Relaxed surfaces of Ag2CdGeS4 (I-42m)

Miller indices refer to the conventional cell with roughly a = 5.6 Å, c = 11.8 Å. A slab's termination, or an adsorbate's site, needn't be the most stable one. Unless it was free, the lattice is the bulk crystal's, which may come from another functional.

A (001) slab (6 Ag, 3 Cd, 3 Ge and 12 S atoms), relaxed in r2SCAN:
24
Lattice="5.6073 0 0 0 5.6073 0 0 0 31.9627" pbc="T T F"
Ag 0 2.804 8.33
S 3.817 1.36 8.731
S 1.79 4.247 8.731
Cd 0 0 10.063
Ge 2.804 2.804 10.132
S 1.493 1.579 11.475
S 4.114 4.028 11.475
Ag 2.804 0 12.972
Ag 0 2.804 13.134
S 4.324 1.238 14.631
S 1.283 4.37 14.631
Ge 0 0 15.981
Cd 2.804 2.804 15.981
S 1.283 1.238 17.332
S 4.324 4.37 17.332
Ag 0 2.804 18.828
Ag 2.804 0 18.991
S 4.114 1.579 20.487
S 1.493 4.028 20.487
Ge 2.804 2.804 21.831
Cd 0 0 21.899
S 1.79 1.36 23.231
S 3.817 4.247 23.231
Ag 0 2.804 23.633

A (001) slab (6 Ag, 3 Cd, 3 Ge and 12 S atoms), relaxed in r2SCAN with the first 12 atoms held:
24
Lattice="5.6073 0 0 0 5.6073 0 0 0 30.3847" pbc="T T F"
S 1.261 1.261 11.476
S 4.346 4.346 11.476
Ag 2.804 0 13.054
Ag 0 2.804 13.054
S 4.065 1.543 14.632
S 1.543 4.065 14.632
Cd 0 0 15.981
Ge 2.804 2.804 15.981
S 1.543 1.543 17.33
S 4.065 4.065 17.33
Ag 2.804 0 18.908
Ag 0 2.804 18.908
Ag 2.804 0 7.317
Ag 0 2.804 7.317
S 4.331 1.276 8.705
S 1.276 4.331 8.705
Ge 0 0 10.136
Cd 2.804 2.804 10.15
S 4.33 1.277 20.393
S 1.277 4.33 20.393
Ge 0 0 21.789
Cd 2.804 2.804 21.919
S 1.233 1.233 23.104
S 4.374 4.374 23.104

A (105) slab (10 Ag, 5 Cd, 5 Ge and 20 S atoms), relaxed in r2SCAN with the first 17 atoms held:
40
Lattice="5.6073 0 0 -2.8037 15.1917 0 0 0 26.5034" pbc="T T F"
Cd 0 14.861 10.981
S 1.543 10.59 11.303
Ag 0 5.971 11.522
S 1.261 1.612 11.632
Ge 2.804 12.273 12.062
S 4.065 7.743 12.492
Ag 2.804 3.384 12.602
S 1.543 13.957 12.821
Cd 0 9.686 13.142
S 1.543 5.416 13.464
Ag 0 0.797 13.683
S -1.543 11.63 13.793
Ge 2.804 7.099 14.223
S 4.065 2.568 14.653
Ag 0 13.401 14.763
S 1.543 8.782 14.982
Cd 0 4.512 15.303
S 0.868 3.049 8.09
Ag 2.698 1.607 8.229
S 4.462 0.371 9.141
S 0.913 6.87 9.245
Cd 2.235 4.857 9.373
Ge -0.106 2.201 9.912
Ag -0.106 11.749 10.176
S -1.914 13.181 10.214
S 4.267 3.93 10.657
Ag 2.386 7.831 10.787
S 1.495 0.237 15.617
S 3.946 6.378 15.982
Ag 3.045 10.589 15.972
Ge 2.76 1.936 16.367
Ag -0.432 8.461 16.467
S 1.335 12.461 16.713
S 1.744 3.79 17.109
Cd 2.663 14.613 17.479
Ag -0.051 2.615 18.04
Ge -0.421 12.094 17.953
S -1.225 10.114 18.069
S 3.745 1.138 18.234
S -1.307 13.589 19.157
